Relaxed structures from a DFT study of SiF3I adsorbed on Si-terminated PtSi(011) (axes b < a < c)

They can include metastable forms and reference structures, such as a clean host or a free molecule. Learned potentials proposed many of the starting structures, and made any amorphous part.

A slab (F3IPt48Si49), relaxed in rev-vdW-DF2 with the first 48 atoms held:
101
Lattice="13.2958 0 0 -5.9615 11.8844 0 0 0 27.5" pbc="T T F"
Si 6.135 1.099 6
Si 12.101 1.52 6
Si 1.321 4.07 6
Si 7.286 4.491 6
Si -3.494 7.041 6
Si 2.472 7.462 6
Si 4.988 10.012 6
Si -2.342 10.433 6
Pt 3.877 0.831 6.859
Pt 8.06 2.352 6.859
Pt -0.938 3.802 6.859
Pt 3.245 5.323 6.859
Pt 7.544 6.773 6.859
Pt -1.569 8.294 6.859
Pt 2.729 9.744 6.859
Pt 6.912 11.265 6.859
Pt 10.164 0.376 7.21
Pt 1.167 1.826 7.21
Pt 5.35 3.347 7.21
Pt 9.648 4.797 7.21
Pt 0.535 6.318 7.21
Pt 4.834 7.768 7.21
Pt -4.279 9.289 7.21
Pt 0.019 10.739 7.21
Si 7.906 0.108 8.069
Si 10.422 2.658 8.069
Si 3.091 3.079 8.069
Si 5.607 5.629 8.069
Si -1.723 6.051 8.069
Si 0.793 8.601 8.069
Si 6.758 9.022 8.069
Si -4.021 11.572 8.069
Si 4.608 0.151 9.099
Si 7.124 2.701 9.099
Si -0.206 3.122 9.099
Si 2.31 5.672 9.099
Si 8.275 6.093 9.099
Si -2.505 8.643 9.099
Si 3.461 9.065 9.099
Si 5.977 11.615 9.099
Pt 0.567 0.984 9.958
Pt 4.866 2.433 9.958
Pt 9.049 3.955 9.958
Pt 0.051 5.405 9.958
Pt 4.234 6.926 9.958
Pt 8.533 8.376 9.958
Pt -0.58 9.897 9.958
Pt 3.719 11.347 9.958
Pt 6.952 0.473 10.265
Pt 11.175 1.972 10.261
Pt 2.139 3.445 10.266
Pt 6.361 4.942 10.266
Pt -2.676 6.416 10.266
Pt 1.546 7.912 10.267
Pt 5.806 9.387 10.265
Pt -3.268 10.883 10.266
Si 2.846 1.302 11.118
Si 8.943 1.641 11.12
Si -1.969 4.273 11.12
Si 4.13 4.612 11.121
Si 6.512 7.244 11.12
Si -0.685 7.582 11.121
Si 1.698 10.215 11.121
Si 7.796 10.554 11.119
Si -0.435 1.228 12.287
Si 5.536 1.647 12.288
Si 8.047 4.197 12.29
Si 0.72 4.618 12.289
Si 3.232 7.169 12.289
Si 9.204 7.586 12.288
Si -1.582 10.139 12.288
Si 4.385 10.559 12.291
Pt 10.534 0.989 13.033
Pt 1.548 2.43 13.046
Pt 5.721 3.955 13.048
Pt 10.028 5.399 13.049
Pt 0.906 6.926 13.05
Pt 5.214 8.371 13.046
Pt -3.908 9.897 13.048
Pt 0.398 11.343 13.046
Pt 3.579 0.429 13.195
Pt 7.836 1.904 13.203
Pt -1.236 3.401 13.2
Pt 3.023 4.875 13.2
Pt 7.245 6.369 13.197
Pt -1.791 7.846 13.201
Pt 2.43 9.34 13.198
Pt 6.689 10.817 13.197
Si 1.301 0.175 14.156
Si 3.815 2.72 14.164
Si 9.78 3.139 14.163
Si -0.999 5.69 14.165
Si 4.964 6.116 14.164
Si 7.485 8.658 14.16
Si 0.151 9.088 14.163
Si 2.661 11.633 14.169
I 5.11 11.231 16.99
F -5.011 10.325 17.351
F 0.602 0.957 17.679
Si 7.308 11.415 17.961
F 7.267 11.204 19.53

A slab (F3IPt48Si49), relaxed in rev-vdW-DF2 with the first 48 atoms held:
101
Lattice="13.2958 0 0 -5.9615 11.8844 0 0 0 27.5" pbc="T T F"
Si 6.135 1.099 6
Si 12.101 1.52 6
Si 1.321 4.07 6
Si 7.286 4.491 6
Si -3.494 7.041 6
Si 2.472 7.462 6
Si 4.988 10.012 6
Si -2.342 10.433 6
Pt 3.877 0.831 6.859
Pt 8.06 2.352 6.859
Pt -0.938 3.802 6.859
Pt 3.245 5.323 6.859
Pt 7.544 6.773 6.859
Pt -1.569 8.294 6.859
Pt 2.729 9.744 6.859
Pt 6.912 11.265 6.859
Pt 10.164 0.376 7.21
Pt 1.167 1.826 7.21
Pt 5.35 3.347 7.21
Pt 9.648 4.797 7.21
Pt 0.535 6.318 7.21
Pt 4.834 7.768 7.21
Pt -4.279 9.289 7.21
Pt 0.019 10.739 7.21
Si 7.906 0.108 8.069
Si 10.422 2.658 8.069
Si 3.091 3.079 8.069
Si 5.607 5.629 8.069
Si -1.723 6.051 8.069
Si 0.793 8.601 8.069
Si 6.758 9.022 8.069
Si -4.021 11.572 8.069
Si 4.608 0.151 9.099
Si 7.124 2.701 9.099
Si -0.206 3.122 9.099
Si 2.31 5.672 9.099
Si 8.275 6.093 9.099
Si -2.505 8.643 9.099
Si 3.461 9.065 9.099
Si 5.977 11.615 9.099
Pt 0.567 0.984 9.958
Pt 4.866 2.433 9.958
Pt 9.049 3.955 9.958
Pt 0.051 5.405 9.958
Pt 4.234 6.926 9.958
Pt 8.533 8.376 9.958
Pt -0.58 9.897 9.958
Pt 3.719 11.347 9.958
Pt 6.952 0.473 10.266
Pt 11.175 1.97 10.266
Pt 2.139 3.445 10.266
Pt 6.361 4.942 10.266
Pt -2.675 6.417 10.263
Pt 1.547 7.913 10.267
Pt 5.805 9.387 10.267
Pt -3.268 10.884 10.266
Si 2.845 1.302 11.121
Si 8.943 1.641 11.118
Si -1.967 4.273 11.117
Si 4.128 4.613 11.119
Si 6.511 7.244 11.12
Si -0.685 7.583 11.121
Si 1.697 10.216 11.121
Si 7.797 10.554 11.12
Si -0.433 1.227 12.288
Si 5.534 1.646 12.29
Si 8.043 4.199 12.288
Si 0.719 4.619 12.289
Si 3.23 7.171 12.287
Si 9.199 7.591 12.288
Si -1.583 10.142 12.289
Si 4.386 10.558 12.289
Pt 10.537 0.984 13.044
Pt 1.546 2.431 13.048
Pt 5.719 3.957 13.049
Pt 10.029 5.403 13.038
Pt 0.904 6.929 13.048
Pt -3.909 9.899 13.047
Pt 0.398 11.343 13.05
Pt 5.212 8.371 13.052
Pt 3.577 0.43 13.201
Pt 7.836 1.903 13.197
Pt -1.235 3.401 13.198
Pt 3.019 4.876 13.198
Pt 7.243 6.373 13.198
Pt -1.795 7.847 13.2
Pt 2.43 9.344 13.2
Pt 6.688 10.818 13.198
Si 9.782 3.141 14.147
Si 1.295 0.173 14.165
Si 3.814 2.722 14.162
Si -1.002 5.693 14.168
Si 4.956 6.117 14.161
Si 7.482 8.668 14.169
Si 0.147 9.086 14.164
Si 2.667 11.635 14.167
F 6.984 2.291 16.764
I 8.284 5.332 17.107
F 5.207 4.096 17.165
Si 6.663 3.616 17.569
F 6.644 3.256 19.109

A slab (F3IPt48Si49), relaxed in rev-vdW-DF2 with the first 48 atoms held:
101
Lattice="13.2958 0 0 -5.9615 11.8844 0 0 0 27.5" pbc="T T F"
Si 6.135 1.099 6
Si 12.101 1.52 6
Si 1.321 4.07 6
Si 7.286 4.491 6
Si -3.494 7.041 6
Si 2.472 7.462 6
Si 4.988 10.012 6
Si -2.342 10.433 6
Pt 3.877 0.831 6.859
Pt 8.06 2.352 6.859
Pt -0.938 3.802 6.859
Pt 3.245 5.323 6.859
Pt 7.544 6.773 6.859
Pt -1.569 8.294 6.859
Pt 2.729 9.744 6.859
Pt 6.912 11.265 6.859
Pt 10.164 0.376 7.21
Pt 1.167 1.826 7.21
Pt 5.35 3.347 7.21
Pt 9.648 4.797 7.21
Pt 0.535 6.318 7.21
Pt 4.834 7.768 7.21
Pt -4.279 9.289 7.21
Pt 0.019 10.739 7.21
Si 7.906 0.108 8.069
Si 10.422 2.658 8.069
Si 3.091 3.079 8.069
Si 5.607 5.629 8.069
Si -1.723 6.051 8.069
Si 0.793 8.601 8.069
Si 6.758 9.022 8.069
Si -4.021 11.572 8.069
Si 4.608 0.151 9.099
Si 7.124 2.701 9.099
Si -0.206 3.122 9.099
Si 2.31 5.672 9.099
Si 8.275 6.093 9.099
Si -2.505 8.643 9.099
Si 3.461 9.065 9.099
Si 5.977 11.615 9.099
Pt 0.567 0.984 9.958
Pt 4.866 2.433 9.958
Pt 9.049 3.955 9.958
Pt 0.051 5.405 9.958
Pt 4.234 6.926 9.958
Pt 8.533 8.376 9.958
Pt -0.58 9.897 9.958
Pt 3.719 11.347 9.958
Pt 6.952 0.473 10.266
Pt 11.175 1.97 10.266
Pt 2.139 3.445 10.266
Pt 6.361 4.942 10.266
Pt -2.675 6.417 10.263
Pt 1.547 7.913 10.267
Pt 5.805 9.387 10.267
Pt -3.268 10.884 10.266
Si 2.845 1.302 11.122
Si 8.943 1.641 11.118
Si -1.967 4.273 11.117
Si 4.128 4.613 11.119
Si 6.511 7.244 11.12
Si -0.686 7.583 11.121
Si 1.697 10.216 11.121
Si 7.797 10.554 11.12
Si -0.433 1.228 12.288
Si 5.534 1.647 12.29
Si 8.043 4.199 12.288
Si 0.719 4.619 12.289
Si 3.23 7.171 12.287
Si 9.199 7.591 12.288
Si -1.583 10.142 12.289
Si 4.386 10.558 12.289
Pt 10.537 0.984 13.044
Pt 1.546 2.431 13.049
Pt 5.719 3.957 13.048
Pt 10.029 5.403 13.037
Pt 0.904 6.929 13.048
Pt -3.909 9.899 13.047
Pt 0.398 11.343 13.05
Pt 5.213 8.371 13.052
Pt 3.577 0.43 13.201
Pt 7.836 1.903 13.197
Pt -1.235 3.401 13.198
Pt 3.02 4.876 13.198
Pt 7.243 6.373 13.198
Pt -1.795 7.847 13.2
Pt 2.43 9.344 13.2
Pt 6.688 10.818 13.198
Si 9.782 3.14 14.146
Si 1.295 0.173 14.165
Si 3.814 2.722 14.163
Si -1.002 5.693 14.168
Si 4.956 6.117 14.161
Si 7.482 8.668 14.169
Si 0.147 9.086 14.164
Si 2.667 11.635 14.168
F 7.028 2.313 16.775
I 8.322 5.359 17.1
F 5.247 4.118 17.159
Si 6.702 3.644 17.57
F 6.68 3.295 19.113

A slab (F3IPt48Si49), relaxed in rev-vdW-DF2 with the first 48 atoms held:
101
Lattice="13.2958 0 0 -5.9615 11.8844 0 0 0 27.5" pbc="T T F"
Si 6.135 1.099 6
Si 12.101 1.52 6
Si 1.321 4.07 6
Si 7.286 4.491 6
Si -3.494 7.041 6
Si 2.472 7.462 6
Si 4.988 10.012 6
Si -2.342 10.433 6
Pt 3.877 0.831 6.859
Pt 8.06 2.352 6.859
Pt -0.938 3.802 6.859
Pt 3.245 5.323 6.859
Pt 7.544 6.773 6.859
Pt -1.569 8.294 6.859
Pt 2.729 9.744 6.859
Pt 6.912 11.265 6.859
Pt 10.164 0.376 7.21
Pt 1.167 1.826 7.21
Pt 5.35 3.347 7.21
Pt 9.648 4.797 7.21
Pt 0.535 6.318 7.21
Pt 4.834 7.768 7.21
Pt -4.279 9.289 7.21
Pt 0.019 10.739 7.21
Si 7.906 0.108 8.069
Si 10.422 2.658 8.069
Si 3.091 3.079 8.069
Si 5.607 5.629 8.069
Si -1.723 6.051 8.069
Si 0.793 8.601 8.069
Si 6.758 9.022 8.069
Si -4.021 11.572 8.069
Si 4.608 0.151 9.099
Si 7.124 2.701 9.099
Si -0.206 3.122 9.099
Si 2.31 5.672 9.099
Si 8.275 6.093 9.099
Si -2.505 8.643 9.099
Si 3.461 9.065 9.099
Si 5.977 11.615 9.099
Pt 0.567 0.984 9.958
Pt 4.866 2.433 9.958
Pt 9.049 3.955 9.958
Pt 0.051 5.405 9.958
Pt 4.234 6.926 9.958
Pt 8.533 8.376 9.958
Pt -0.58 9.897 9.958
Pt 3.719 11.347 9.958
Pt 6.953 0.474 10.263
Pt 11.175 1.971 10.267
Pt 2.138 3.444 10.267
Pt 6.361 4.942 10.266
Pt -2.676 6.415 10.266
Pt 1.546 7.912 10.266
Pt 5.806 9.387 10.266
Pt -3.268 10.884 10.266
Si 2.844 1.302 11.12
Si 8.943 1.641 11.121
Si -1.97 4.273 11.121
Si 4.129 4.612 11.12
Si 6.512 7.244 11.121
Si -0.686 7.583 11.118
Si 1.7 10.215 11.117
Si 7.795 10.556 11.119
Si -0.438 1.229 12.287
Si 5.532 1.648 12.288
Si 8.046 4.2 12.289
Si 0.719 4.616 12.289
Si 3.234 7.17 12.288
Si 9.201 7.589 12.29
Si -1.586 10.142 12.288
Si 4.386 10.562 12.289
Pt 10.533 0.986 13.048
Pt 5.72 3.957 13.047
Pt 10.027 5.401 13.05
Pt 0.908 6.926 13.044
Pt 5.213 8.373 13.048
Pt -3.909 9.899 13.048
Pt 0.4 11.345 13.038
Pt 1.545 2.429 13.052
Pt 3.576 0.43 13.198
Pt 7.834 1.905 13.2
Pt -1.237 3.402 13.2
Pt 3.021 4.875 13.198
Pt 7.245 6.372 13.201
Pt -1.793 7.845 13.196
Pt 2.433 9.344 13.198
Pt 6.687 10.818 13.198
Si 0.153 9.083 14.147
Si 1.289 0.175 14.16
Si 3.815 2.726 14.169
Si 9.775 3.144 14.164
Si -1 5.692 14.167
Si 4.963 6.115 14.165
Si 7.481 8.664 14.163
Si 2.665 11.635 14.168
F -2.656 8.258 16.747
I -1.332 11.287 17.102
F -4.417 10.072 17.174
Si -2.962 9.579 17.564
F -2.971 9.207 19.102

A slab (F3IPt48Si49), relaxed in rev-vdW-DF2 with the first 48 atoms held:
101
Lattice="13.2958 0 0 -5.9615 11.8844 0 0 0 27.5" pbc="T T F"
Si 6.135 1.099 6
Si 12.101 1.52 6
Si 1.321 4.07 6
Si 7.286 4.491 6
Si -3.494 7.041 6
Si 2.472 7.462 6
Si 4.988 10.012 6
Si -2.342 10.433 6
Pt 3.877 0.831 6.859
Pt 8.06 2.352 6.859
Pt -0.938 3.802 6.859
Pt 3.245 5.323 6.859
Pt 7.544 6.773 6.859
Pt -1.569 8.294 6.859
Pt 2.729 9.744 6.859
Pt 6.912 11.265 6.859
Pt 10.164 0.376 7.21
Pt 1.167 1.826 7.21
Pt 5.35 3.347 7.21
Pt 9.648 4.797 7.21
Pt 0.535 6.318 7.21
Pt 4.834 7.768 7.21
Pt -4.279 9.289 7.21
Pt 0.019 10.739 7.21
Si 7.906 0.108 8.069
Si 10.422 2.658 8.069
Si 3.091 3.079 8.069
Si 5.607 5.629 8.069
Si -1.723 6.051 8.069
Si 0.793 8.601 8.069
Si 6.758 9.022 8.069
Si -4.021 11.572 8.069
Si 4.608 0.151 9.099
Si 7.124 2.701 9.099
Si -0.206 3.122 9.099
Si 2.31 5.672 9.099
Si 8.275 6.093 9.099
Si -2.505 8.643 9.099
Si 3.461 9.065 9.099
Si 5.977 11.615 9.099
Pt 0.567 0.984 9.958
Pt 4.866 2.433 9.958
Pt 9.049 3.955 9.958
Pt 0.051 5.405 9.958
Pt 4.234 6.926 9.958
Pt 8.533 8.376 9.958
Pt -0.58 9.897 9.958
Pt 3.719 11.347 9.958
Pt 6.953 0.474 10.266
Pt 11.175 1.971 10.266
Pt 2.138 3.445 10.266
Pt 6.361 4.941 10.267
Pt -2.675 6.416 10.265
Pt 1.546 7.912 10.266
Pt 5.805 9.387 10.265
Pt -3.268 10.885 10.261
Si 2.845 1.302 11.121
Si 8.944 1.641 11.121
Si -1.969 4.273 11.12
Si 4.13 4.611 11.121
Si 6.513 7.244 11.121
Si -0.686 7.583 11.119
Si 1.699 10.215 11.118
Si 7.796 10.554 11.12
Si -0.434 1.226 12.29
Si 5.535 1.647 12.289
Si 8.046 4.198 12.289
Si 0.722 4.615 12.288
Si 3.232 7.168 12.289
Si 9.199 7.588 12.291
Si -1.582 10.142 12.287
Si 4.389 10.56 12.288
Pt 10.535 0.984 13.048
Pt 1.547 2.428 13.049
Pt 5.721 3.955 13.05
Pt 10.029 5.4 13.046
Pt 0.906 6.926 13.048
Pt 5.213 8.372 13.047
Pt -3.909 9.902 13.033
Pt 0.401 11.344 13.045
Pt 3.579 0.43 13.2
Pt 7.837 1.904 13.2
Pt -1.236 3.398 13.197
Pt 3.023 4.875 13.201
Pt 7.245 6.369 13.198
Pt -1.792 7.845 13.197
Pt 2.433 9.342 13.195
Pt 6.689 10.817 13.202
Si 1.298 0.168 14.163
Si 3.816 2.719 14.165
Si 9.778 3.145 14.164
Si -0.996 5.687 14.159
Si 4.965 6.117 14.163
Si 7.476 8.662 14.171
Si 0.155 9.089 14.156
Si 2.668 11.633 14.165
I -3.339 8.299 16.987
F -0.182 7.333 17.349
F -0.485 9.854 17.688
Si -1.14 8.438 17.963
F -1.187 8.22 19.53
